Relaxed structures: Pnma Na2S5(110) on Pm-3m BaSnO3(110)

1 cell of Na2S5(110) on 4 of BaSnO3(110), with [001] along [1-10]; the film is strained by +1.6% and +1.5% in the plane and −1.0% along its normal. The learned potential PET-MAD placed the film on the substrate, for up to three pairs of terminations. DFT then relaxed up to 6 Å on each side of the interface, with the rest of the substrate held and the rest of the film rigid, and the same atoms of each slab alone.

The interface (28 Ba, 24 Na, 84 O, 60 S and 28 Sn atoms), relaxed in r2SCAN+rVV10:
224
Lattice="0 5.8312 0 -16.4931 0 0 0 0 56" pbc="T T F"
O -14.431 4.471 7.391
O -10.307 4.471 7.391
O -6.184 4.471 7.391
O -2.061 4.471 7.391
Ba -12.369 5.684 8.399
Ba -8.245 5.684 8.399
Ba -4.122 5.684 8.399
Ba 0.001 5.684 8.399
O -12.369 2.621 8.543
O -8.245 2.621 8.543
O -4.122 2.621 8.543
O 0.001 2.621 8.543
Sn -14.43 2.974 8.64
Sn -10.307 2.974 8.64
Sn -6.183 2.974 8.64
Sn -2.06 2.974 8.64
O -14.431 1.304 9.838
O -10.308 1.304 9.838
O -6.185 1.304 9.838
O -2.061 1.304 9.838
O -14.435 4.23 10.211
O -10.312 4.23 10.211
O -6.188 4.23 10.211
O -2.065 4.23 10.211
O -12.37 0.017 11.47
O -8.247 0.017 11.47
O -4.124 0.017 11.47
O -0.001 0.017 11.47
Ba -12.372 2.889 11.52
Ba -8.249 2.889 11.52
Ba -4.126 2.889 11.52
Ba -0.003 2.889 11.52
Sn -14.432 5.826 11.474
Sn -10.309 5.826 11.474
Sn -6.185 5.826 11.474
Sn -2.062 5.826 11.474
O -14.431 1.458 12.943
O -10.308 1.458 12.943
O -6.185 1.458 12.943
O -2.062 1.458 12.943
O -14.431 4.373 12.943
O -10.308 4.373 12.943
O -6.185 4.373 12.943
O -2.062 4.373 12.943
Ba -12.37 0 14.4
Ba -8.246 0 14.4
Ba -4.123 0 14.4
Ba 0 0 14.4
Sn -14.431 2.916 14.4
O -12.37 2.916 14.4
Sn -10.308 2.916 14.4
O -8.246 2.916 14.4
Sn -6.185 2.916 14.4
O -4.123 2.916 14.4
Sn -2.062 2.916 14.4
O 0 2.916 14.4
O -14.431 1.458 15.858
O -10.308 1.458 15.858
O -6.185 1.458 15.858
O -2.062 1.458 15.858
O -14.431 4.373 15.858
O -10.308 4.373 15.858
O -6.185 4.373 15.858
O -2.062 4.373 15.858
Sn -14.431 0 17.316
O -12.37 0 17.316
Sn -10.308 0 17.316
O -8.246 0 17.316
Sn -6.185 0 17.316
O -4.123 0 17.316
Sn -2.062 0 17.316
O 0 0 17.316
Ba -12.37 2.916 17.316
Ba -8.246 2.916 17.316
Ba -4.123 2.916 17.316
Ba 0 2.916 17.316
O -14.431 1.458 18.774
O -10.308 1.458 18.774
O -6.185 1.458 18.774
O -2.062 1.458 18.774
O -14.431 4.373 18.774
O -10.308 4.373 18.774
O -6.185 4.373 18.774
O -2.062 4.373 18.774
Ba -12.37 0 20.232
Ba -8.246 0 20.232
Ba -4.123 0 20.232
Ba 0 0 20.232
Sn -14.431 2.916 20.232
O -12.37 2.916 20.232
Sn -10.308 2.916 20.232
O -8.246 2.916 20.232
Sn -6.185 2.916 20.232
O -4.123 2.916 20.232
Sn -2.062 2.916 20.232
O 0 2.916 20.232
O -14.431 1.458 21.689
O -10.308 1.458 21.689
O -6.185 1.458 21.689
O -2.062 1.458 21.689
O -14.431 4.373 21.689
O -10.308 4.373 21.689
O -6.185 4.373 21.689
O -2.062 4.373 21.689
Sn -6.196 0.017 23.129
O -4.125 0.022 23.131
Ba -16.485 2.891 23.112
Ba -8.283 2.896 23.146
Ba -4.133 2.905 23.1
Sn -2.053 5.824 23.135
O -16.488 0.019 23.164
Sn -14.425 0 23.16
O -12.376 0.011 23.162
O -8.252 0.009 23.166
Ba -12.335 2.889 23.164
Sn -10.324 5.812 23.182
O -2.068 4.23 24.394
O -10.308 4.23 24.482
O -14.447 4.297 24.495
O -6.149 4.358 24.504
O -2.1 1.332 24.724
O -6.177 1.413 24.689
O -14.433 1.322 24.783
O -10.306 1.336 24.776
O -0.004 2.693 26
O -8.199 2.76 25.993
Sn -14.432 2.968 25.991
Sn -6.199 3.021 25.999
Sn -2.063 2.954 25.975
Ba -4.151 5.811 25.977
O -12.393 2.72 26.056
O -4.17 2.716 26.099
Sn -10.3 2.929 26.148
Ba -8.275 5.749 26.075
Ba -0.023 5.668 26.188
Ba -12.35 5.702 26.292
O -2.204 4.521 27.126
O -10.268 4.562 27.231
O -14.48 4.31 27.42
O -6.135 4.406 27.414
S -1.894 1.398 28.302
Na -3.972 3.666 28.336
S -10.11 1.331 28.392
S -5.315 1.315 29.286
S -3.468 0.412 29.358
Na -7.231 4.558 29.449
S -1.013 2.731 29.535
Na -14.768 3.479 29.53
S -9.651 2.758 29.806
S -11.354 3.908 30.178
S -5.323 2.889 30.62
S -13.425 1.402 31.076
S -0.601 0.121 31.276
Na -2.579 3.405 31.534
Na -10.64 0.561 31.715
S -12.329 2.991 31.779
S -16.249 4.196 31.994
S -7.809 0.114 32.256
S -3.762 5.811 32.636
S -1.861 0.882 32.699
Na -13.918 5.133 33.23
Na -5.751 2.115 33.251
S -7.62 4.503 33.729
S -3.658 4.17 33.888
S -9.429 3.504 33.979
S -15.496 1.486 34.413
S -11.569 0.227 34.521
Na -0.854 3.887 34.568
Na -8.719 0.96 35.244
S -14.558 3.116 35.272
S -10.592 4.479 35.408
S -0.184 0.594 35.856
S -5.963 1.228 35.904
S -2.035 1.558 35.926
Na -12.166 2.181 36.566
Na -3.92 5.104 36.559
S -5.797 2.826 37.194
S -1.876 3.146 37.228
S -7.654 3.786 37.282
S -13.75 5.725 37.708
S -9.771 1.266 37.856
Na -15.612 3.409 37.885
Na -6.972 0.492 38.559
S -12.76 4.153 38.596
S -8.825 2.883 38.724
S -14.895 0.867 39.147
S -4.165 0.196 39.232
S -0.269 5.807 39.275
Na -2.128 2.187 39.882
Na -10.377 5.103 39.88
S -0.079 4.17 40.523
S -3.989 4.407 40.501
S -5.85 3.504 40.614
S -11.917 1.486 41.048
S -7.99 0.227 41.156
Na -13.768 3.887 41.203
Na -5.139 0.96 41.88
S -10.979 3.116 41.907
S -7.013 4.479 42.043
S -13.098 0.594 42.492
S -2.384 1.228 42.539
S -14.949 1.558 42.561
Na -8.639 2.202 43.173
Na -0.322 5.13 43.196
S -2.211 2.853 43.803
S -14.754 3.192 43.798
S -4.069 3.784 43.903
S -6.236 1.307 44.433
S -10.197 5.782 44.44
Na -11.985 3.396 44.678
Na -3.447 0.487 45.134
S -9.231 4.144 45.211
S -5.247 2.864 45.355
S -11.387 0.817 45.914
S -13.303 5.788 45.9
S -0.668 0.151 45.977
Na -6.899 5.136 46.241
Na -15.124 2.211 46.32
S -13.352 4.214 47.18
S -2.416 3.437 47.291
S -0.538 4.394 47.303
S -4.64 0.095 47.719
Na -2.083 0.801 48.295
S -3.727 4.33 48.642

The strained slab of Pnma Na2S5(110) alone (24 Na and 60 S atoms), relaxed in r2SCAN+rVV10:
84
Lattice="0 5.8312 0 -16.4931 0 0 0 0 34.56" pbc="T T F"
S -2.382 1.43 6.841
Na -4.006 3.758 7.159
S -1.451 3.013 7.782
S -3.662 0.521 8.194
S -5.53 1.465 8.185
S -9.238 1.252 8.3
Na -15.651 2.22 9.244
Na -7.513 5.074 9.175
S -5.398 3.073 9.496
S -9.281 2.797 9.638
S -11.169 3.701 9.595
S -0.837 5.765 10.144
S -13.35 1.19 10.273
Na -2.627 3.391 10.358
Na -10.57 0.432 10.817
S -12.356 2.816 11.064
S -16.332 4.214 11.071
S -1.993 0.874 11.592
S -7.762 0.215 11.718
S -3.851 5.779 11.662
Na -5.756 2.196 12.292
Na -13.893 5.069 12.303
S -3.7 4.168 12.948
S -9.471 3.503 13.04
S -7.604 4.411 12.981
S -15.538 1.485 13.474
S -11.611 0.226 13.581
Na -0.896 3.886 13.629
Na -8.761 0.959 14.305
S -14.6 3.114 14.333
S -10.634 4.477 14.469
S -0.226 0.593 14.917
S -6.005 1.227 14.965
S -2.077 1.556 14.987
Na -12.208 2.18 15.627
Na -3.962 5.103 15.62
S -5.839 2.824 16.255
S -1.917 3.144 16.288
S -7.696 3.785 16.342
S -13.792 5.723 16.769
S -9.813 1.265 16.917
Na -15.654 3.408 16.946
Na -7.014 0.491 17.619
S -12.802 4.151 17.657
S -8.867 2.882 17.785
S -14.937 0.866 18.208
S -4.207 0.195 18.292
S -0.311 5.805 18.336
Na -2.17 2.185 18.942
Na -10.419 5.102 18.941
S -0.12 4.168 19.584
S -4.031 4.406 19.562
S -5.892 3.503 19.675
S -11.959 1.485 20.109
S -8.032 0.226 20.217
Na -13.809 3.886 20.264
Na -5.181 0.959 20.94
S -11.021 3.114 20.968
S -7.055 4.477 21.104
S -13.14 0.593 21.552
S -2.426 1.227 21.6
S -14.991 1.556 21.622
Na -8.681 2.2 22.234
Na -0.364 5.129 22.256
S -2.253 2.851 22.864
S -14.796 3.191 22.859
S -4.111 3.782 22.964
S -6.277 1.306 23.494
S -10.238 5.781 23.5
Na -12.027 3.394 23.738
Na -3.489 0.486 24.195
S -9.273 4.143 24.272
S -5.289 2.863 24.416
S -0.71 0.15 25.038
S -11.429 0.815 24.975
S -13.345 5.787 24.96
Na -6.941 5.134 25.302
Na -15.166 2.209 25.381
S -13.394 4.212 26.241
S -2.458 3.436 26.351
S -0.58 4.393 26.364
S -4.681 0.094 26.78
Na -2.125 0.8 27.356
S -3.768 4.329 27.703
